Relaxed structures from a DFT study of gaseous MoCp2(NH2); name: amidobis(cyclopentadienyl)molybdenum

They can include metastable forms and fragments. An ion may have rearranged or come apart. Learned potentials proposed many of the starting structures.

The neutral form of MoCp2(NH2) (10 C, 12 H, 1 Mo and 1 N atoms, doublet), relaxed in ωB97X-D3(BJ):
24
pbc="F F F"
Mo -0.158 0.061 0.04
C 1.526 1.622 0.09
C 1.714 0.746 -1.029
C 0.622 0.904 -1.944
C -0.239 1.877 -1.384
C 0.316 2.317 -0.138
H 2.202 1.758 0.931
H 2.57 0.092 -1.178
H 0.5 0.409 -2.905
H -1.187 2.2 -1.81
H -0.135 3.037 0.544
C -1.248 -1.943 0.405
C -0.693 -1.508 1.653
C 0.714 -1.455 1.529
C 1.025 -1.862 0.19
C -0.19 -2.165 -0.508
H -2.308 -2.043 0.177
H -1.258 -1.226 2.54
H 1.424 -1.197 2.312
H 2.028 -1.959 -0.221
H -0.28 -2.54 -1.525
N -2.001 0.799 0.58
H -2.28 1.762 0.487
H -2.663 0.314 1.164

The cation of MoCp2(NH2) (10 C, 12 H, 1 Mo and 1 N atoms, charge +1, singlet), relaxed in ωB97X-D3(BJ):
24
pbc="F F F"
Mo -0.222 0.109 0.026
C 1.587 1.491 0.221
C 1.859 0.506 -0.781
C 0.935 0.669 -1.863
C 0.13 1.793 -1.544
C 0.527 2.294 -0.274
H 2.137 1.65 1.147
H 2.67 -0.218 -0.749
H 0.905 0.096 -2.788
H -0.685 2.175 -2.159
H 0.072 3.13 0.258
C 0.378 -1.312 1.71
C 0.855 -1.836 0.466
C -0.263 -2.14 -0.375
C -1.43 -1.85 0.379
C -1.04 -1.346 1.649
H 0.979 -1.023 2.57
H 1.897 -2.023 0.22
H -0.232 -2.585 -1.368
H -2.453 -1.962 0.019
H -1.709 -1.001 2.438
N -1.947 0.955 0.225
H -2.182 1.894 -0.068
H -2.767 0.532 0.64

The anion of MoCp2(NH2) (10 C, 12 H, 1 Mo and 1 N atoms, charge -1, singlet), relaxed in ωB97X-D3(BJ):
24
pbc="F F F"
Mo -0.094 0.034 0.132
C 1.123 1.601 -0.88
C 1.986 0.807 -0.051
C 1.627 1.033 1.325
C 0.545 1.954 1.304
C 0.218 2.329 -0.027
H 1.176 1.687 -1.965
H 2.812 0.184 -0.396
H 2.119 0.622 2.206
H -0.039 2.233 2.179
H -0.531 3.055 -0.336
C -1.469 -1.805 -0.199
C -1.553 -0.971 -1.35
C -0.213 -0.893 -1.876
C 0.65 -1.687 -1.046
C -0.139 -2.271 0.009
H -2.303 -2.013 0.47
H -2.454 -0.542 -1.785
H 0.076 -0.366 -2.786
H 1.711 -1.873 -1.215
H 0.197 -2.982 0.762
N -1.503 0.203 1.757
H -2.456 0.28 1.415
H -1.485 -0.618 2.354
